Relaxed surfaces of AsBi3O6 (P-1)

Miller indices refer to the conventional cell with roughly a = 5.8 Å, b = 8.1 Å, c = 7.5 Å, alpha = 90.0°, beta = 112.8°, gamma = 90.0°. A slab's termination, or an adsorbate's site, needn't be the most stable one. Unless it was free, the lattice is the bulk crystal's, which may come from another functional.

A (010) slab (4 As, 12 Bi and 24 O atoms), relaxed in r2SCAN with the first 18 atoms held:
40
Lattice="5.6637 0 0 -2.9261 7.015 0 0 0 30.2215" pbc="T T F"
Bi -2.444 6.103 11.529
O 2.35 4.406 12.598
Bi 2.382 2.003 12.675
O 4.366 0.037 12.848
O -1.529 7.007 13.21
Bi 0.456 5.042 13.382
O 0.487 2.639 13.459
Bi -0.382 0.941 14.529
O 3.242 1.889 14.681
O 2.01 5.603 15.54
As 3.542 4.74 15.793
Bi 2.229 1.763 16.719
O -1.173 5.964 16.767
O 0.068 3.289 17.19
O 2.87 3.786 17.178
O 4.111 1.11 17.6
Bi 0.708 5.311 17.649
As -0.605 2.335 18.575
O 1.827 5.744 7.379
As 3.32 4.874 7.495
O -1.31 6.049 8.425
Bi 1.94 1.891 8.451
O -0.057 3.358 8.783
O 2.734 3.85 8.937
Bi 0.612 5.462 9.228
O 3.846 1.228 9.304
As -0.764 2.436 10.157
O 0.841 1.523 10.27
O -0.463 5.141 11.426
O 0.904 1.453 18.801
O -0.243 5.148 19.759
Bi -2.312 6.209 19.911
Bi 2.605 2.152 21.048
O 2.487 4.517 21.04
O 4.561 0.087 21.196
O 1.615 0.073 21.528
Bi 0.557 5.159 21.702
O 0.669 2.706 21.859
Bi -0.247 1.125 22.871
O 3.582 2.142 22.89

A (-111) slab (6 As, 18 Bi and 36 O atoms), relaxed in r2SCAN:
60
Lattice="7.5303 0 0 2.123 9.8881 0 0 0 26.3956" pbc="T T F"
O 8.526 8.193 7.302
Bi 2.612 6.742 7.359
Bi 6.775 5.741 7.475
O 4.586 0.215 7.554
O 1.4 5.139 7.93
O 6.308 3.802 7.978
Bi 2.555 0.136 8.062
O 4.76 6.662 8.104
O 7.226 0.663 8.315
As 8.006 9.354 8.521
As 3.938 3.104 8.92
O 2.547 1.917 9.215
Bi 7.181 2.503 9.411
O 6.985 6.33 9.529
O 2.539 7.027 9.541
O 5.109 2.129 9.907
O 4.925 8.988 9.862
Bi 4.745 6.835 10.217
O 3.7 4.284 10.259
Bi 1.279 5.428 10.322
Bi 2.683 0.278 11.844
O 0.477 1.316 11.78
Bi 8.921 8.803 11.798
O 6.587 3.504 11.971
O 8.813 6.652 12.159
O 3.687 8.405 12.223
Bi 4.464 3.196 12.278
O 6.772 9.296 12.497
O 1.663 3.566 12.903
As 7.688 2.521 13.022
As 6.02 6.057 13.373
O 4.514 5.011 13.493
O 9.058 9.169 13.899
Bi 1.713 5.381 14.118
O 2.49 0.173 14.172
O 4.894 1.926 14.236
O 7.12 5.073 14.424
O 5.7 7.261 14.616
Bi 3.494 8.299 14.551
Bi 6.909 9.663 14.597
Bi 4.898 3.15 16.074
O 2.477 4.294 16.136
Bi 1.432 1.743 16.179
O 8.598 6.449 16.489
O 3.375 9.478 16.534
O 3.638 1.551 16.854
O 6.723 2.248 16.866
Bi 6.526 6.075 16.984
O 3.63 6.66 17.181
As 2.239 5.473 17.475
As 7.825 9.111 17.875
O 6.481 7.915 18.081
O 1.417 1.916 18.292
Bi 3.622 8.442 18.333
O 7.399 4.775 18.417
O 4.777 3.438 18.466
O 9.122 8.363 18.842
Bi 6.932 2.837 18.92
Bi 3.565 1.836 19.036
O 5.181 0.385 19.093

A (22-1) slab (10 As, 30 Bi and 60 O atoms), relaxed in r2SCAN:
100
Lattice="10.0008 0 0 -0.1465 14.0305 0 0 0 26.1992" pbc="T T F"
O 1.529 3.421 7.103
Bi 7.068 13.295 7.222
As 3.033 3.902 7.847
Bi 1.258 1.332 7.878
O 8.621 0.397 8.313
O 5.689 7.149 8.335
Bi 6.678 9.094 8.326
O 5.477 14.026 8.253
O 6.78 11.617 8.412
O 7.792 5.126 8.557
O 9.84 7.695 8.618
Bi 9.833 5.556 8.729
O 3.048 2.23 8.789
Bi 3.514 7.858 8.905
O 4.767 9.643 8.94
O 1.245 13.363 9.027
O 2.45 5.039 9.06
Bi 4.71 12.26 9.323
As 8.356 1.78 9.445
O 0.054 2.278 9.365
O 0.05 10.865 9.456
Bi 6.488 5.97 9.943
As 1.435 11.918 9.988
O 5.052 4.32 10.246
Bi 4.859 2.048 10.315
O 7.338 8.61 10.304
Bi 0.049 8.865 10.333
O 2.228 8.856 10.417
O 4.245 6.984 10.647
O 3.9 13.923 10.775
O 9.614 5.82 10.913
O 8.409 0.817 10.963
O 5.935 12.208 11.034
Bi 8.275 12.347 11
Bi 3.302 5.094 11.318
Bi 1.819 0.961 11.51
O 0.626 12.475 11.519
O 3.287 2.578 11.608
O 8.433 3.599 11.879
As 6.78 9.425 11.879
O 8.289 10.353 11.952
As -0.038 4.536 12.117
Bi 3.376 9.035 12.401
O 5.852 1.727 12.586
Bi 4.751 13.22 12.627
O 3.482 11.469 12.806
Bi 8.29 1.703 12.938
O 2.432 7.062 12.992
O 0.527 1.761 13.087
O 4.674 5.319 13.112
O 7.168 8.137 13.071
O 7.888 12.974 13.128
O 2.769 0.018 13.208
Bi 6.912 5.377 13.262
O 1.573 9.642 13.394
O 9.35 5.353 13.613
Bi 0.303 7.89 13.572
Bi 1.679 12.075 13.798
As 5.24 2.544 14.082
O 6.766 10.757 14.247
O 6.769 3.481 14.321
As 8.275 11.685 14.32
O 1.914 4.502 14.592
Bi 3.382 6.119 14.689
O 4.428 8.635 14.681
Bi 1.899 1.986 14.881
O 6.793 6.263 15.236
Bi 6.781 8.764 15.199
O 9.121 8.902 15.165
O 5.589 1.26 15.286
O 1.155 7.188 15.424
O 0.957 0.096 15.552
O 2.826 12.254 15.782
Bi 0.342 5.032 15.884
Bi 5.006 12.246 15.866
O 7.717 12.501 15.895
O 0.15 2.76 15.953
As 3.62 9.193 16.211
Bi 8.714 1.11 16.256
O 5.005 10.245 16.743
O 5.147 4.802 16.835
As 6.846 5.3 16.754
Bi 0.345 8.851 16.876
O 2.751 2.041 17.14
O 3.809 7.748 17.172
O 0.288 11.468 17.26
Bi 1.541 13.253 17.294
O 2.154 4.85 17.41
Bi 5.369 1.524 17.47
O 7.41 1.954 17.642
O 5.215 13.416 17.581
O 8.275 9.494 17.788
O 6.581 6.683 17.886
O 9.579 7.084 17.946
Bi 8.378 12.016 17.873
O 9.366 13.962 17.864
Bi 3.944 5.748 18.321
As 2.168 3.178 18.352
Bi 7.988 7.816 18.977
O 3.673 3.659 19.097

A (110) slab (6 As, 18 Bi and 36 O atoms), relaxed in r2SCAN:
60
Lattice="7.6008 0 0 2.1693 9.7627 0 0 0 27.3522" pbc="T T F"
Bi 4.98 9.201 6.926
Bi 2.2 3.898 7.286
O 1.565 5.806 7.673
O 1.971 1.178 7.823
O 3.726 7.907 7.831
O 8.034 3.206 8.242
O 6.366 8.598 8.317
As 7.886 1.454 8.423
O 3.618 3.561 8.749
Bi 9.14 7.574 8.768
Bi 5.409 6.991 9.429
O 7.567 6.589 10.055
O 0.63 1.305 10.166
O 5.349 2.088 10.213
O 2.811 6.692 10.227
As 4.558 3.705 10.264
Bi 8.661 4.833 10.732
O 4.949 8.309 10.987
Bi 3.01 0.885 11.065
O 3.295 3.226 11.426
Bi 6.774 1.584 11.782
O 7.067 3.993 11.923
O 8.774 9.025 11.851
Bi 3.171 7.497 12.17
O 4.582 0.611 12.608
O 1.68 5.751 12.562
O 1.686 0.811 12.808
O 4.437 5.829 12.828
As 7.362 8.697 12.888
Bi 6.634 5.37 13.593
Bi 3.137 4.393 13.759
As 2.408 1.066 14.465
O 5.333 3.934 14.524
O 8.084 8.952 14.544
O 5.189 9.152 14.744
O 8.091 4.012 14.791
Bi 6.599 2.266 15.182
O 2.703 5.77 15.429
O 0.996 0.738 15.502
Bi 2.996 8.179 15.57
O 6.475 6.537 15.926
Bi 6.76 8.878 16.287
O 4.821 1.453 16.365
Bi 1.109 4.929 16.62
O 6.959 3.071 17.125
As 5.212 6.057 17.088
O 4.422 7.675 17.139
O 9.14 8.457 17.187
O 2.203 3.174 17.297
Bi 4.362 2.771 17.923
Bi 0.63 2.189 18.584
O 6.152 6.202 18.603
As 1.884 8.309 18.929
O 3.404 1.165 19.035
O 1.736 6.556 19.11
O 6.045 1.856 19.521
O 7.799 8.584 19.53
O 8.205 3.957 19.679
Bi 7.57 5.865 20.067
Bi 4.79 0.561 20.427

A (101) slab (6 As, 18 Bi and 36 O atoms), relaxed in r2SCAN with the first 22 atoms held:
60
Lattice="8.3109 0 0 0.0782 11.0901 0 0 0 26.1395" pbc="T T F"
O 1.669 6.421 11.11
O 6.652 0.283 11.447
As 6.92 2.014 11.745
O 4.611 5.379 11.792
O 8.338 4.617 11.991
Bi 7.888 7.259 12.182
O 4.036 10.033 12.237
Bi 3.847 7.255 12.505
Bi 2.658 0.931 12.641
O 5.863 7.979 12.941
O 0.479 9.123 12.856
O 2.526 3.111 13.199
O 7.91 1.967 13.283
Bi 5.732 10.159 13.499
Bi 4.542 3.835 13.634
O 4.353 1.057 13.903
Bi 0.501 3.831 13.958
O 0.051 6.473 14.148
O 3.778 5.711 14.348
As 1.469 9.076 14.395
O 1.737 10.807 14.692
O 6.72 4.669 15.029
As 1.642 0.104 7.764
O 1.85 1.8 8.239
O 4.934 1.074 8.432
O 0.117 11.021 8.49
Bi 7.816 2.898 8.641
O 3.63 5.601 8.843
Bi 3.801 2.658 9.079
O 2.585 10.3 9.138
Bi 2.344 7.285 9.221
O 5.904 3.757 9.308
O 0.436 4.736 9.31
Bi 5.453 5.801 9.838
Bi 4.677 10.598 9.929
O 8.313 8.516 10.19
O 4.007 7.866 10.332
O 8.25 2.134 10.55
Bi 0.493 10.445 10.561
O 3.826 1.364 10.839
As 1.364 4.593 10.831
As 7.026 6.497 15.309
O 4.564 9.726 15.3
Bi 7.896 0.645 15.578
O 0.139 8.957 15.589
O 4.382 3.224 15.808
O 0.076 2.574 15.95
Bi 3.712 0.492 16.211
Bi 2.937 5.289 16.302
O 7.953 6.354 16.83
O 2.485 7.333 16.831
Bi 6.045 3.805 16.919
O 5.805 0.79 17.001
Bi 4.588 8.432 17.06
O 4.76 5.489 17.297
Bi 0.573 8.192 17.498
O 8.272 0.069 17.649
O 3.455 10.017 17.708
O 6.539 9.29 17.9
As 6.747 10.986 18.376

A (1-11) slab (8 As, 24 Bi and 48 O atoms), relaxed in r2SCAN:
80
Lattice="10.1134 0 0 4.8748 9.9615 0 0 0 28.8275" pbc="T T F"
Bi 9.302 3.645 7.412
O 11.032 4.835 7.692
O 5.739 3 8.204
As 2.323 4.002 8.485
O 8.142 4.898 8.583
O 3.481 5.315 8.788
O 7.071 7.58 8.845
O 9.797 2.243 8.855
Bi 9.034 6.958 9.058
Bi 5.881 4.782 9.164
Bi 7.001 9.607 9.624
Bi 5.529 1.468 9.83
O 9.021 9.08 9.98
O 11.703 4.201 10.13
O 3.392 1.726 10.274
Bi 12.542 6.779 10.388
O 8.109 1.171 10.579
As 9.231 2.509 10.55
O 4.168 7.978 10.727
O 5.892 3.396 10.861
O 9.053 6.534 11.131
O 10.647 1.779 11.453
As 5.55 7.309 11.616
O 6.579 8.797 11.566
Bi 2.342 2.965 11.675
O 11.44 8.213 11.84
O 3.118 5.636 12.034
O 5.703 0.89 12.165
Bi 9.328 8.36 12.241
Bi 7.65 0.098 12.526
Bi 5.593 3.014 13.057
Bi 8.826 4.848 13.158
O 5.037 7.661 13.304
O 7.555 2.343 13.527
O 11.406 4.617 13.602
O 6.66 5.014 13.605
As 12.533 5.979 13.673
Bi 0.839 0.252 13.908
O 9.139 6.788 13.922
O 2.684 1.371 14.194
O 3.772 5.237 14.634
Bi 5.617 6.356 14.919
O 12.305 9.782 14.905
As 4.036 0.63 15.154
O 9.909 1.595 15.222
O 5.163 1.991 15.225
O 9.014 4.266 15.3
O 6.293 8.909 15.524
Bi 7.743 1.761 15.67
Bi 10.976 3.595 15.771
Bi 8.919 6.511 16.302
Bi 12.115 8.21 16.586
O 10.866 5.719 16.662
O 3.338 0.972 16.794
O 10.004 8.357 16.987
Bi 4.113 3.644 17.152
As 5.78 9.261 17.211
O 4.751 7.773 17.261
O 5.922 4.829 17.374
O 7.516 0.074 17.697
O 10.677 3.213 17.967
O 7.163 8.592 18.1
O 8.46 5.438 18.249
As 7.338 4.1 18.277
Bi 8.901 9.791 18.44
O 3.063 4.883 18.554
O 4.866 2.407 18.698
O 12.423 7.49 18.848
Bi 11.04 5.14 18.998
Bi 4.33 6.963 19.204
Bi 10.688 1.826 19.664
Bi 12.409 9.612 19.769
O 2.974 1.294 20.039
O 6.772 4.366 19.973
O 14.373 8.99 19.983
O 8.427 1.711 20.245
As 4.133 2.607 20.343
O 10.83 3.609 20.624
O 5.537 1.774 21.136
Bi 7.267 2.964 21.415

A (011) slab (4 As, 12 Bi and 24 O atoms), relaxed in r2SCAN:
40
Lattice="5.6637 0 0 2.6377 10.8561 0 0 0 24.8258" pbc="T T F"
O 2.371 3.033 7.164
O 5.194 1.758 7.517
Bi 6.135 3.599 7.8
O 4.051 6.92 8.102
Bi 2.156 7.891 8.165
Bi 3.326 1.703 8.432
O 6.665 6.257 8.881
O 5.701 8.527 9.535
As 5.059 6.841 9.564
O 4.067 3.304 9.671
O 1.169 3.101 9.799
As 3.406 10.409 9.803
O 2.79 8.681 10.036
O 4.949 0.274 10.376
Bi 2.284 4.697 11
O 4.417 10.518 11.299
Bi 5.17 2.688 11.357
Bi 6.267 9.389 11.467
O 6.008 4.595 11.95
O 3.091 3.154 12.266
O 5.21 7.702 12.56
O 2.293 6.261 12.875
Bi 2.034 1.467 13.359
O 3.884 0.338 13.527
Bi 3.132 8.169 13.468
Bi 6.017 6.159 13.825
O 3.352 10.582 14.45
O 5.511 2.175 14.79
As 4.895 0.447 15.023
O 7.132 7.755 15.027
O 4.234 7.552 15.155
O 2.601 2.329 15.291
As 3.242 4.015 15.262
O 1.636 4.599 15.945
Bi 4.976 9.153 16.393
Bi 6.145 2.966 16.661
O 4.251 3.936 16.724
Bi 2.167 7.257 17.026
O 3.107 9.098 17.309
O 5.931 7.823 17.662

A (11-1) slab (6 As, 18 Bi and 36 O atoms), relaxed in r2SCAN:
60
Lattice="7.5303 0 0 -1.995 9.7998 0 0 0 26.8222" pbc="T T F"
Bi 0.087 9.093 7.606
O 1.412 6.808 7.686
O 2.381 9.26 7.682
O -0.395 4.226 7.795
As 2.964 7.647 7.817
Bi 4.98 4.689 8.206
O 1.812 1.262 8.294
O 5.596 8.505 8.283
Bi 7.029 1.869 8.622
O 2.776 4.299 8.916
O 5.066 2.86 9.14
Bi 0.835 5.218 9.169
O 3.086 7.735 9.789
O 0.401 8.512 9.797
Bi 2.751 2.394 9.985
O 5.752 5.685 10.007
O 0.573 3.024 10.06
Bi 5.372 8.275 10.278
O 6.773 0.594 10.48
As 1.937 9.079 10.536
As 5.596 4.97 11.683
O 2.866 3.777 11.958
O 1.877 8.359 12.131
O 1.617 1.265 12.248
Bi 2.457 5.866 12.199
O 4.544 6.314 12.211
Bi 6.933 1.758 12.336
O -0.407 5.573 12.442
Bi -0.566 8.826 13.182
O 4.692 1.429 13.291
O 5.025 9.782 13.531
Bi 2.753 2.384 13.64
O 2.594 5.638 14.381
Bi 2.784 9.452 14.487
O 2.565 0.146 14.574
O 5.173 4.897 14.612
Bi -0.27 5.344 14.623
O 0.31 2.852 14.692
O -0.679 7.433 14.865
As 4.121 6.24 15.139
O 4.939 0.816 16.343
As 0.25 2.131 16.286
Bi 4.345 2.936 16.544
O 3.965 5.526 16.815
O 1.614 8.186 16.762
Bi -0.564 8.816 16.838
O 1.786 2.699 17.026
O 6.631 3.475 17.033
Bi 1.352 5.992 17.654
O 4.652 8.35 17.682
O -0.589 6.912 17.906
Bi 2.689 9.341 18.2
O 2.37 0.148 18.528
O 4.121 2.705 18.54
Bi 4.737 6.521 18.616
As 6.753 3.564 19.006
O 2.582 6.984 19.027
O -0.194 1.951 19.14
O 0.775 4.403 19.136
Bi 2.1 2.118 19.217
